Relaxed surfaces of HfNbC2 (P4/mmm)

Miller indices refer to the conventional cell with roughly a = 3.2 Å, c = 4.6 Å. A slab's termination, or an adsorbate's site, needn't be the most stable one. Unless it was free, the lattice is the bulk crystal's, which may come from another functional.

A (001) slab with CNb beyond the crystal's formula (C5Hf2Nb3), relaxed in r2SCAN:
10
Lattice="3.2255 0 0 0 3.2255 0 0 0 24.0858" pbc="T T F"
C 0 0 7.486
Nb 1.613 1.613 7.661
C 1.613 1.613 9.727
Hf 0 0 9.829
C 0 0 12.043
Nb 1.613 1.613 12.043
Hf 0 0 14.257
C 1.613 1.613 14.359
Nb 1.613 1.613 16.425
C 0 0 16.6

A (001) slab with CHf beyond the crystal's formula (C5Hf3Nb2), relaxed in r2SCAN:
10
Lattice="3.2255 0 0 0 3.2255 0 0 0 24.0858" pbc="T T F"
C 1.613 1.613 7.521
Hf 0 0 7.579
C 0 0 9.746
Nb 1.613 1.613 9.81
Hf 0 0 12.043
C 1.613 1.613 12.043
C 0 0 14.34
Nb 1.613 1.613 14.276
Hf 0 0 16.507
C 1.613 1.613 16.565
